Relaxed structures: BeMg on amorphous HfO2

The learned potential PET-MAD made the oxide and the electrode by melting and quenching. DFT then relaxed the atoms toward forces of 0.1 eV/Å.

A periodic stack of oxide and electrode (Be39Hf42Mg38O84), relaxed in r2SCAN:
203
Lattice="10.5 0 0 0 10.5 0 0 0 27.0843" pbc="T T T"
Hf 6.302 3.811 0.049
Hf 4.751 9.932 0.007
Hf 2.525 4.596 0.086
Hf 1.451 1.224 0.23
O 8.131 5.033 0.677
Hf 0.071 8.424 0.653
Hf 7.989 0.991 0.778
O 9.985 1.744 0.769
O 6.034 1.989 0.922
O 0.44 4.579 1.021
O 1.319 9.912 1.225
O 1.653 7.448 1.505
O 9.046 9.668 1.531
O 6.442 10.124 1.514
O 4.082 9.198 1.815
O 2.76 5.13 1.94
O 7.156 7.165 1.88
O 5.95 4.461 1.988
O 1.646 2.178 2.074
O 9.814 7.146 2.117
O 8.071 2.493 2.272
Hf 10.124 2.857 2.558
Hf 1.016 5.761 2.698
Hf 7.709 5.283 2.81
Hf 2.372 8.905 2.789
Hf 5.844 2.656 2.926
O 4.271 1.195 2.97
Hf 8.455 8.388 2.991
O 9.587 4.696 3.136
Hf 5.43 10.025 3.27
Hf 2.588 2.081 3.801
O 1.691 0.057 3.862
O 1.344 3.87 3.986
O 1.573 7.394 4.009
O 6.543 1.202 4.2
O 9.704 1.848 4.239
O 7.017 9.141 4.225
O 4.263 3.305 4.303
O 7.075 3.922 4.314
O 4.014 8.897 4.342
O 8.057 6.577 4.387
O 9.771 9.048 4.53
Hf 0.224 0.356 5.287
Hf 7.831 2.248 5.392
O 1.603 1.898 5.63
O 0.122 5.714 5.613
Hf 0.57 7.701 5.731
O 5.066 6.02 5.77
Hf 4.764 4.136 6.015
Hf 4.257 7.808 6.023
O 8.624 0.486 6.138
Hf 0.991 3.814 6.094
Hf 8.65 5.587 6.149
Hf 7.815 9.15 6.145
O 9.281 3.615 6.276
O 6.319 2.937 6.637
O 5.944 8.723 6.64
O 0.881 9.53 6.623
O 2.858 4.328 6.701
O 2.346 7.326 6.683
O 9.067 7.628 6.661
Be 9.635 3.735 8.04
Mg 2.379 5.83 8.123
Mg 2.078 8.977 8.157
Mg 6.85 3.164 8.549
Mg 5.118 9.314 8.491
Mg 9.008 7.616 8.703
Be 8.316 5.215 8.877
Mg 9.843 1.415 9.033
Be 10.441 5.469 9.101
Mg 1.383 3.259 9.636
Mg 7.704 10.116 9.587
Be 5.676 1.119 9.786
Be 10.357 9.539 9.943
Mg 3.302 0.629 10.107
Be 9.31 3.96 10.265
Be 0.548 7.432 10.408
Mg 3.527 7.046 10.547
Be 1.891 9.113 10.672
Be 9.152 6.109 10.791
Be 0.955 0.614 11.013
Mg 6.627 5.226 10.957
Mg 7.552 2.188 11.069
Mg 4.36 3.167 11.134
Mg 6.195 8.244 11.249
Be 8.941 8.373 11.169
Be 9.375 0.338 11.437
Be 10.162 2.441 11.639
Mg 1.019 5.087 11.888
Be 0.274 9.296 12.003
Be 1.916 2.259 12.106
Mg 5.606 0.465 12.384
Be 1.747 7.658 12.449
Be 8.56 4.121 12.461
Be 10.108 7.251 12.547
Be 8.037 6.886 12.563
Mg 2.661 10.165 12.97
Be 0.196 0.791 13.135
Be 6.475 3.255 13.114
Mg 4.102 5.543 13.131
Be 8.66 1.884 13.346
Mg 8.4 9.723 13.391
Be 6.953 5.376 13.708
Be 9.343 5.513 13.97
Be 0.548 8.74 14.042
Mg 3.67 2.498 14.142
Mg 0.355 3.229 14.141
Be 0.694 6.618 14.159
Mg 6.148 8.009 14.186
Be 9.08 7.516 14.489
Be 8.049 3.677 14.591
Mg 6.563 1.435 14.986
Be 5.895 3.979 15.109
Mg 2.989 7.816 15.079
Be 5.083 6.049 15.388
Mg 1.194 0.142 15.585
Mg 1.688 5.197 15.842
Be 3.963 4.28 16.033
Mg 9.227 1.781 16.101
Mg 7.811 5.952 16.125
Mg 8.279 9.3 16.306
Mg 4.085 0.187 16.502
Mg 0.197 7.626 16.495
Be 7.256 3.429 16.909
Mg 1.965 2.637 17.004
Be 5.07 2.742 17.133
Be 5.612 4.852 17.067
Be 3.905 6.092 17.23
Mg 5.704 7.952 17.277
Mg 6.73 0.916 17.881
Mg 9.706 4.139 18.238
Be 3.795 4.172 18.206
Be 7.242 5.086 18.43
Mg 1.837 5.911 18.673
Be 3.683 2.14 18.886
Mg 8.618 7.377 18.864
Be 5.515 3.422 19.388
Mg 5.133 6.06 19.523
O 6.561 4.604 19.775
O 3.163 1.61 20.234
O 0.956 6.156 20.387
O 9.569 3.843 20.561
O 5.576 2.679 20.898
O 8.978 7.705 20.886
O 7.865 1.482 21.034
Hf 7.702 3.591 21.145
O 2.249 8.575 21.127
O 0.14 9.992 21.078
O 5.401 7.158 21.157
Hf 2.102 0.177 21.253
O 6.992 9.533 21.268
O 4.232 10.128 21.344
Hf 0.724 4.437 21.527
Hf 0.416 7.727 21.514
Hf 5.925 0.754 21.729
Hf 3.619 2.96 21.76
O 1.508 2.346 21.926
O 2.784 4.78 21.947
Hf 8.86 10.424 21.931
Hf 7.266 7.588 22.035
Hf 4.067 8.273 22.03
O 7.459 5.529 22.153
O 0.341 6.023 22.86
O 4.665 1.744 23.069
O 7.668 3.306 23.143
O 2.192 0.199 23.231
O 9.707 1.092 23.313
O 8.43 8.817 23.326
O 7.13 0.539 23.39
O 0.496 8.415 23.48
O 3.014 7.419 23.633
O 5.278 8.805 23.57
O 4.786 5.419 23.772
Hf 2.438 5.265 23.934
Hf 1.017 2.083 23.965
Hf 6.778 5.022 24.024
O 2.929 3.158 24.119
O 6.846 7.11 24.173
Hf 8.165 1.936 24.588
Hf 10.111 6.932 24.708
Hf 1.916 9.23 24.693
Hf 6.989 9.41 24.712
O 9.896 2.955 24.825
Hf 4.699 7.131 25.045
O 6.155 3.147 25.073
Hf 4.429 2.105 25.169
O 8.592 5.445 25.232
O 0.712 5.383 25.426
O 1.027 0.404 25.485
O 5.551 0.378 25.466
O 3.205 5.923 25.838
O 8.108 0.235 25.897
O 0.882 8.012 25.928
O 3.579 8.788 25.856
O 5.986 5.687 26.163
O 1.435 3.012 26.329
O 8.968 7.871 26.292
O 6.067 8.358 26.344
Hf 9.802 4.122 26.439
O 8.073 2.795 26.543
O 3.434 0.959 26.741
O 4.218 3.539 26.76
Hf 7.442 6.828 26.988

A periodic stack of oxide and electrode (Be39Hf42Mg38O84), relaxed in r2SCAN:
203
Lattice="10.5 0 0 0 10.5 0 0 0 26.1327" pbc="T T T"
O 9.758 0.466 0.006
O 6.914 1.035 0.076
O 6.268 5.131 0.079
Hf 2.986 2.094 0.15
O 4.19 3.782 0.211
O 1.563 6.15 0.228
O 8.336 3.663 0.685
Hf 6.332 3.066 0.763
Hf 5.439 0.004 0.93
Hf 5.781 7.074 0.976
O 1.468 8.651 0.951
O 4.244 8.819 1.021
O 9.769 5.729 1.107
O 6.871 8.985 1.134
O 3.896 6.378 1.256
O 9.51 8.501 1.29
O 2.128 0.736 1.41
Hf 10.435 3.828 1.535
Hf 0.216 10.249 1.628
O 4.725 1.821 1.671
O 2.077 3.28 1.738
O 7.406 6.411 2.021
Hf 0.525 7.082 1.98
O 10.367 1.896 2.283
Hf 3.595 4.664 2.253
O 5.585 4.369 2.354
O 7.054 2.393 2.722
O 8.772 10.372 2.704
Hf 7.966 8.414 2.826
O 0.921 5.168 3.034
O 5.613 10.361 2.969
Hf 3.909 8.989 3.193
Hf 2.056 1.687 3.293
O 2.283 7.688 3.308
O 5.558 7.8 3.302
Hf 7.207 4.76 3.498
Hf 8.766 1.633 3.637
O 9.087 3.872 3.619
O 9.633 7.435 3.628
O 0.981 10.301 3.58
Hf 5.348 1.723 3.839
O 3.633 3.018 3.837
O 3.723 5.559 4.032
O 3.513 0.409 4.067
O 0.915 2.567 4.655
O 7.342 6.295 4.697
O 7.67 8.828 4.795
Hf 0.362 4.398 4.862
O 7.068 1.358 5.045
O 6.052 3.825 4.979
Hf 2.616 6.882 5.193
O 9.499 0.676 5.264
O 3.907 8.546 5.27
Hf 5.955 7.679 5.526
Hf 0.512 9.807 5.48
O 0.81 7.745 5.626
Hf 4.117 4.161 5.662
Hf 9.067 7.284 5.693
O 2.048 4.963 5.854
O 4.443 1.954 6.053
O 9.619 5.38 6.163
O 4.541 6.206 6.259
Hf 7.854 10.411 6.321
Hf 3.951 10.475 6.419
O 1.91 0.068 6.536
O 5.883 9.671 6.556
Mg 6.885 2.844 6.713
O 9.473 9.087 6.729
O 7.393 7.39 6.912
Be 9.273 4.693 7.542
Be 4.309 2.204 7.679
Be 4.415 6.086 7.828
Be 5.977 10.309 8.164
Mg 1.901 4.147 8.438
Be 7.689 1.072 8.548
Mg 1.771 0.74 8.581
Be 4.639 4.033 8.627
Mg 9.701 9.713 8.69
Mg 7.318 7.048 8.808
Be 4.172 0.499 8.936
Mg 9.792 2.427 8.888
Be 5.799 1.898 9.271
Mg 7.443 3.987 9.379
Mg 4.2 8.458 9.395
Be 2.9 6.353 9.632
Be 7.532 9.706 9.735
Be 5.17 5.817 9.785
Be 3.676 2.457 9.956
Mg 10.04 5.54 10.048
Mg 1.261 8.278 10.285
Be 5.646 10.344 10.376
Be 3.407 4.558 10.54
Be 7.674 1.574 10.614
Be 8.759 8.137 10.589
Be 5.352 3.786 10.798
Be 6.471 8.328 10.968
Mg 3.037 0.222 11.316
Mg 1.226 2.809 11.331
Be 5.49 1.669 11.474
Mg 7.447 5.932 11.623
Be 9.144 3.215 11.673
Mg 9.928 10.28 11.669
Be 7.159 10.359 11.898
Be 7.003 3.229 12.047
Mg 4.425 6.687 11.998
Mg 1.716 5.777 12.172
Be 9.97 7.419 12.167
Be 7.954 8.392 12.642
Be 8.361 1.468 12.765
Mg 3.79 3.301 12.82
Mg 5.14 9.382 13
Mg 1.821 8.592 13.312
Mg 9.728 5.258 13.6
Be 10.138 2.402 13.659
Mg 6.077 1.611 13.949
Be 8.164 3.349 13.85
Mg 2.08 1.046 14.056
Be 7.844 10.095 14.077
Be 10.044 0.227 14.246
Mg 6.077 4.811 14.15
Mg 9.479 8.102 14.676
Mg 3.461 6.27 14.839
Be 8.489 1.561 15.002
Mg 1.504 3.845 15.071
Mg 6.554 7.822 15.23
Be 9.445 3.54 15.648
Mg 4.01 9.647 15.727
Be 0.063 1.604 15.772
Mg 4.387 2.967 15.899
Be 7.285 3.198 15.923
Be 8.063 5.316 15.869
Mg 1.016 9.516 16.125
Be 9.087 10.372 16.158
Mg 6.69 0.504 16.556
Be 8.852 1.97 17.079
Mg 5.765 5.319 17.223
Mg 10.353 5.885 17.182
Mg 2.33 1.379 17.297
Be 0.172 3.095 17.448
Be 8.486 4.079 17.584
Mg 2.787 7.381 17.641
Mg 2.41 4.501 17.987
Mg 8.979 8.73 18.168
Mg 5.574 8.767 18.326
O 9.884 7.041 19.013
Be 9.138 2.905 19.09
O 6.124 5.308 19.151
O 2.523 1.074 19.302
O 7.313 8.129 19.431
Hf 8.113 6.07 19.537
Hf 1.092 2.378 19.865
O 5.272 10.021 19.933
O 1.841 4.231 20.088
O 9.652 2.245 20.415
Hf 0.889 6.161 20.497
O 4.427 2.887 20.6
Hf 3.971 0.876 20.686
Hf 5.912 4.244 20.809
O 9.566 5.363 20.93
Hf 6.801 9.246 21.092
O 8.776 10.083 21.116
O 2.867 6.288 21.269
O 7.207 5.752 21.372
O 2.814 9.802 21.591
O 2.15 2.111 21.787
O 7.37 3.206 21.773
O 0.772 7.848 21.77
O 6.621 0.598 22.044
Hf 8.499 1.491 21.954
Hf 2.866 4.074 21.975
O 5.169 8.168 22.264
Hf 3.036 7.918 22.398
O 4.787 4.745 22.477
O 1.064 4.901 22.496
O 7.915 8.132 22.491
Hf 8.588 4.763 22.602
Hf 9.839 9.018 22.557
O 4.298 1.097 22.847
O 0.252 0.356 23.005
O 9.47 2.955 23.185
Hf 2.451 0.42 23.301
Hf 6.439 7.515 23.751
O 7.05 5.486 23.894
O 8.301 0.793 23.971
Hf 6.002 0.976 24.041
O 2.341 6.76 24.024
O 2.932 4.017 24.126
O 2.781 9.153 24.211
O 9.608 5.505 24.306
Hf 1.173 5.147 24.496
O 9.599 8.74 24.465
Hf 10.18 1.704 24.597
Hf 4.967 4.671 24.558
O 6.4 9.487 24.589
O 6.043 2.947 24.671
O 1.706 1.481 24.84
O 4.835 6.899 25
O 4.329 0.807 25.441
O 7.515 7.423 25.57
O 0.381 3.462 25.707
Hf 8.267 9.541 25.658
Hf 2.832 7.69 25.843
Hf 8.278 5.566 25.876

A periodic stack of oxide and electrode (Be39Hf42Mg38O84), relaxed in r2SCAN:
203
Lattice="10.5 0 0 0 10.5 0 0 0 26.8139" pbc="T T T"
Hf 6.471 0.977 0
O 3.035 4.84 0.018
O 5.345 9.495 0.037
O 0.66 9.854 0.233
O 9.405 1.23 0.45
O 5.38 3.945 0.375
O 6.818 6.023 0.492
O 9.267 7.942 0.483
O 2.949 8.337 0.478
Hf 0.96 1.337 0.736
Hf 4.697 5.932 0.708
Hf 7.125 8.059 0.865
O 7.741 10.018 0.959
Hf 7.714 4.242 1.095
Hf 0.954 8.007 1.16
Hf 3.651 3.108 1.27
O 4.898 1.136 1.419
O 1.48 3.485 1.672
O 7.164 2.104 1.788
Hf 4.002 9.717 1.785
O 2.345 0.364 2.005
O 5.313 7.641 1.973
O 3.897 5.016 2.332
Hf 8.719 0.847 2.516
O 9.15 4.022 2.533
O 10.274 9.005 2.619
O 0.188 1.27 2.654
O 0.742 6.488 2.675
O 7.907 7.583 2.776
O 6.671 4.992 2.927
O 2.544 8.573 2.987
O 4.087 2.639 3.228
Hf 0.569 4.35 3.42
Hf 5.863 1.524 3.5
O 7.209 10.366 3.495
O 4.569 10.34 3.628
Hf 1.079 10.188 3.672
Hf 6.286 6.996 3.877
Hf 9.677 7.454 3.935
O 8.135 2.173 4.118
Hf 4.16 4.379 4.287
Hf 7.924 4.278 4.434
O 2.185 5.142 4.439
Hf 2.422 7.193 4.437
O 9.688 5.483 4.52
O 9.626 0.133 4.645
O 4.486 6.356 4.67
O 0.713 2.855 4.886
O 5.928 3.366 4.935
O 0.799 8.229 4.895
O 2.298 0.379 5.155
O 5.917 8.574 5.178
O 7.155 5.97 5.353
O 8.619 8.149 5.541
Hf 7.616 9.863 5.453
O 5.887 0.831 5.55
Hf 4.204 9.981 5.596
Hf 9.516 1.861 5.834
O 3.328 8.227 5.944
O 3.567 3.393 6.009
O 8.569 3.548 6.282
Hf 2.133 2.038 6.353
Mg 4.948 7.213 6.647
Hf 5.306 2.439 6.761
O 8.222 0.675 6.913
Mg 8.139 6.794 7.012
O 3.839 0.923 7.067
O 0.415 1.788 7.317
Mg 8.156 3.766 8.188
Be 7.481 0.85 8.328
Mg 5.892 5.564 9.023
Be 6.219 2.468 9.149
Mg 4.082 0.847 9.169
Mg 0.495 5.953 9.21
Mg 6.278 8.708 9.201
Mg 0.663 2.169 9.277
Be 8.515 5.848 9.52
Mg 3.665 3.636 9.556
Be 8.958 7.963 9.906
Mg 3.276 6.619 10.191
Be 8.435 10.135 10.213
Be 8.052 2.042 10.319
Be 6.404 0.54 10.45
Mg 0.671 9.497 10.468
Be 9.495 3.829 10.581
Be 7.354 4.296 10.646
Be 7.398 6.868 11.048
Be 5.999 2.618 11.257
Be 9.886 1.793 11.482
Mg 1.513 4.279 11.519
Be 5.198 4.677 11.464
Mg 4.012 9.582 11.536
Mg 2.126 1.343 11.797
Be 6.91 9.213 11.786
Mg 9.702 6.162 11.886
Be 9.044 8.838 11.928
Be 8.077 0.593 12.078
Be 4.076 2.918 12.207
Mg 5.234 7.17 12.275
Be 8.036 2.975 12.407
Mg 1.835 7.752 12.666
Be 7.221 5.243 12.75
Be 7.682 7.446 13.129
Mg 5.698 0.854 13.289
Be 5.822 3.602 13.343
Mg 0.017 10.487 13.319
Mg 3.452 5.135 13.482
Mg 10.294 3.399 13.7
Be 8.065 9.495 13.746
Be 0.625 5.866 14.024
Be 9.821 7.878 13.975
Be 6.072 8.725 14.319
Be 7.658 4.03 14.491
Be 8.75 5.876 14.475
Be 3.965 8.003 14.489
Mg 3.281 2.424 14.647
Mg 8.235 1.509 14.867
Mg 5.958 6.132 14.965
Be 2.371 6.571 15.239
Be 8.061 7.867 15.255
Be 1.621 4.597 15.413
Mg 1.688 9.041 15.561
Be 9.438 9.558 15.574
Be 7.306 9.796 15.779
Mg 0.581 1.289 15.931
Mg 4.828 10.322 16.101
Mg 5.894 3.361 16.155
Be 3.748 5.055 16.224
Mg 10.279 6.777 16.416
Be 7.755 5.483 16.535
Mg 9.658 3.855 16.607
Mg 3.98 7.542 17.14
Be 2.029 5.695 17.339
Mg 2.282 3.179 17.389
Be 5.799 5.726 17.581
Mg 7.176 7.886 17.614
Mg 7.532 0.862 17.859
Mg 2.445 0 18.054
Be 1.593 7.434 18.441
Mg 4.732 2.038 18.522
Be 4.004 5.158 18.476
Mg 7.242 3.988 18.867
Mg 5.583 9.558 19.355
O 1.661 0.448 19.839
Hf 1.879 5.265 19.999
O 1.358 7.253 19.983
O 3.843 5.334 20.089
O 9.437 8.658 20.341
O 4.245 2.165 20.444
Hf 5.458 6.449 20.519
Hf 0.915 9.179 20.612
O 1.434 3.347 20.834
O 4.728 8.307 20.761
O 6.78 3.906 20.876
Hf 2.496 1.64 21.227
Hf 8.315 10.187 21.355
O 6.096 10.419 21.389
O 8.041 1.592 21.59
Hf 6.061 2.019 21.557
O 9.763 5.112 21.579
O 7.236 6.335 21.693
Hf 9.317 7.154 21.789
O 2.441 9.881 22.018
O 10.344 10.385 22.046
O 2.116 5.445 22.176
Hf 4.47 9.611 22.3
O 0.518 7.968 22.37
Hf 7.865 4.456 22.536
O 7.92 8.603 22.602
Hf 0.725 4.012 22.736
O 4.849 6.429 22.7
O 4.251 1.185 22.76
O 1.809 2.264 23.16
O 6.587 2.925 23.311
O 9.394 3.403 23.584
O 8.858 6.369 23.674
Hf 6.687 7.27 23.677
Hf 0.944 9.538 23.667
Hf 3.215 5.883 23.781
O 5.295 8.851 23.927
O 6.776 5.26 24.215
O 2.566 7.774 24.173
O 3.958 3.884 24.318
O 1.323 4.874 24.52
Hf 3.287 1.802 24.561
O 10.336 0.489 24.726
O 2.776 10.303 24.735
O 10.218 8.445 24.873
Hf 5.827 3.684 25.017
Hf 9.192 2.132 25.152
O 7.818 0.506 25.298
O 5.175 1.708 25.404
O 7.547 7.889 25.545
Hf 3.85 8.644 25.47
O 4.575 6.695 25.585
Hf 9.354 6.71 25.617
O 0.37 2.779 26.033
Hf 9.275 9.79 26.132
O 7.503 2.954 26.159
Hf 1.088 4.596 26.538
O 2.744 2.018 26.581
O 0.785 6.6 26.551
O 9.303 4.933 26.682

A periodic stack of oxide and electrode (Be39Hf42Mg38O84), relaxed in r2SCAN:
203
Lattice="10.5 0 0 0 10.5 0 0 0 25.4753" pbc="T T T"
Hf 5.453 1.736 0.07
Hf 8.147 4.672 0.1
Hf 8.058 9.55 0.116
O 1.699 0.384 0.494
Hf 5.415 6.843 0.524
O 9.513 8.197 0.567
O 4.205 0.297 0.865
O 6.962 0.748 1.054
O 6.543 8.618 1.076
O 1.722 5.601 1.152
O 1.478 8.157 1.225
O 9.805 5.287 1.256
O 7.02 5.894 1.388
O 3.993 8.247 1.509
O 10.4 2.462 1.578
O 2.508 3.191 1.616
O 9.372 10.474 1.638
O 5.06 2.749 1.746
O 7.903 3.54 1.915
O 4.262 5.784 1.91
Hf 2.598 1.058 2.327
Hf 8.43 1.626 2.437
Hf 0.613 4.205 2.444
Hf 2.7 7.01 2.509
Hf 10.294 8.753 2.477
Hf 5.701 9.928 2.458
Hf 4.309 4.037 2.994
O 1.279 10.187 3.015
Hf 7.859 5.407 3.186
O 8.72 7.308 3.155
O 3.997 0.098 3.434
O 7.157 0.463 3.536
O 0.826 7.166 3.518
O 2.29 4.896 3.686
O 5.878 5.027 3.846
O 1.838 2.122 3.946
O 9.611 4.368 3.881
O 5.717 8.644 3.897
O 9.465 1.624 4.189
O 3.176 7.624 4.364
O 9.668 9.495 4.381
O 4.335 3.045 4.745
Hf 0.751 0.438 4.894
Hf 8.76 7.752 5.141
Hf 4.235 9.258 5.145
O 7.565 6.143 5.218
Hf 1.599 6.449 5.32
Hf 7.97 0.499 5.489
O 7.41 2.526 5.471
Hf 2.437 3.375 5.61
Hf 9.448 3.187 5.738
Hf 5.538 5.792 5.773
O 2.402 10.16 5.779
O 5.646 0.242 5.893
O 0.798 4.675 6.037
O 3.449 5.437 5.998
O 0.721 2.136 6.189
O 10.305 7.16 6.199
O 5.067 7.745 6.447
O 7.901 9.067 6.4
Hf 5.509 2.284 6.48
O 3.461 2.485 7.043
O 5.989 4.319 6.998
Be 10.242 1.163 7.095
Mg 6.157 9.309 7.55
Mg 10.381 5.664 7.685
Mg 3.457 6.99 7.66
Mg 9.452 9.055 7.817
Mg 2.148 10.192 7.842
Be 8.58 1.552 8.169
Mg 7.524 4.109 8.416
Be 6.619 1.185 8.636
Mg 3.03 2.642 8.94
Be 10.304 0.467 8.985
Be 4.677 0.592 9.018
Mg 10.407 3.011 9.462
Mg 1.237 7.842 9.483
Be 8.186 10.42 9.58
Mg 5.094 5.704 9.743
Be 5.474 2.43 9.821
Mg 4.071 8.897 10.034
Be 7.625 2.17 10.133
Mg 2.103 5.076 10.12
Mg 7.354 8.031 10.077
Be 10.069 9.507 10.408
Mg 9.588 6.085 10.53
Be 1.127 0.856 10.557
Be 3.439 0.995 10.794
Be 9.361 1.077 10.828
Be 4.216 3.506 11.149
Be 6.449 3.825 11.216
Mg 6.098 0.345 11.265
Be 2.085 2.734 11.382
Be 7.037 5.935 11.457
Be 1.74 9.451 11.454
Be 8.747 3.232 11.601
Be 8.438 9.667 11.823
Be 0.336 4.128 11.952
Mg 2.892 7.204 12.074
Be 0.129 2.034 12.182
Be 4.916 5.416 12.191
Be 10.27 8.259 12.242
Be 10.469 10.403 12.386
Be 1.93 0.844 12.555
Be 8.269 7.245 12.641
Be 3.813 10.054 12.608
Be 3.689 2.062 12.732
Be 2.996 4.373 12.687
Be 8.705 5.098 12.701
Mg 5.78 8.05 12.701
Be 8.483 1.317 12.943
Be 5.173 3.669 13.31
Be 1.447 2.999 13.479
Be 9.657 3.355 13.643
Be 7.46 3.499 13.554
Be 6.647 5.642 13.603
Mg 0.772 5.926 13.712
Mg 5.926 1.269 14.132
Mg 1.59 9.013 14.082
Mg 8.641 9.273 14.311
Mg 0.085 1.031 14.598
Mg 3.984 6.04 14.559
Mg 3.412 2.93 15.02
Mg 8.745 5.478 15.09
Mg 4.467 9.367 15.184
Mg 8.223 2.236 15.744
Mg 6.565 7.311 15.721
Mg 6.023 4.278 15.838
Mg 0.486 3.504 16.046
Mg 2.255 0.609 16.408
Mg 7.272 10.096 16.96
Mg 5.011 1.529 17.317
Mg 0.716 6.068 17.385
Mg 3.128 4.109 17.541
Mg 3.61 7.049 17.695
Mg 8.332 4.685 17.832
Mg 9.962 1.115 18.021
O 1.35 0.342 18.119
Be 7.472 2.108 18.439
Be 5.941 3.689 18.423
O 0.004 7.503 18.614
O 2.91 8.636 18.756
Be 10.396 3.633 18.966
Hf 1.028 9.129 19.219
O 4.187 0.548 19.252
Hf 2.421 1.706 19.445
O 2.923 3.666 19.499
O 6.419 8.325 19.492
O 0.305 2.253 19.572
O 8.04 5.812 19.551
O 4.281 6.688 19.745
O 9.741 10.267 19.744
Hf 4.554 9.129 19.832
O 5.867 4.15 19.916
O 7.609 1.853 19.999
Hf 6.209 6.42 20.28
Hf 5.549 1.872 20.398
Hf 10.04 6.476 20.354
Hf 7.854 9.674 20.388
Hf 2.952 5.29 20.538
Hf 7.929 3.895 20.613
O 1.686 0.118 20.736
O 0.867 8.113 21.061
O 5.961 10.35 21.104
O 8.622 7.881 21.19
Hf 10.328 1.131 21.3
O 1.139 5.469 21.326
O 3.727 1.907 21.355
O 3.744 8.859 21.654
O 1.266 2.744 21.926
O 9.213 2.79 21.939
O 6.804 5.309 21.935
O 9.218 5.355 21.92
O 8.546 0.33 22.009
O 6.069 7.641 22.001
O 3.985 4.866 22.125
O 6.418 2.784 22.161
Hf 1.882 9.207 22.416
Hf 0.173 4.206 22.818
Hf 7.879 6.864 22.919
Hf 2.698 1.746 23.034
O 0.856 0.467 23.112
Hf 5.445 9.289 23.051
Hf 7.886 1.847 23.325
Hf 5.489 4.423 23.337
O 3.376 10.366 23.634
O 6.229 0.555 23.937
O 7.443 8.637 23.878
O 1.583 8.196 24.144
O 4.082 2.795 24.236
O 1.306 5.294 24.162
O 9.241 6.142 24.342
O 9.364 3.264 24.402
O 6.689 5.853 24.382
O 1.507 2.779 24.465
O 4.605 8.234 24.542
O 8.965 0.661 24.627
O 6.765 3.2 24.73
O 4.316 5.342 24.855
Hf 0.153 1.499 25.307
Hf 2.695 4.279 25.31
Hf 0.398 6.755 25.386
Hf 2.959 9.232 25.471
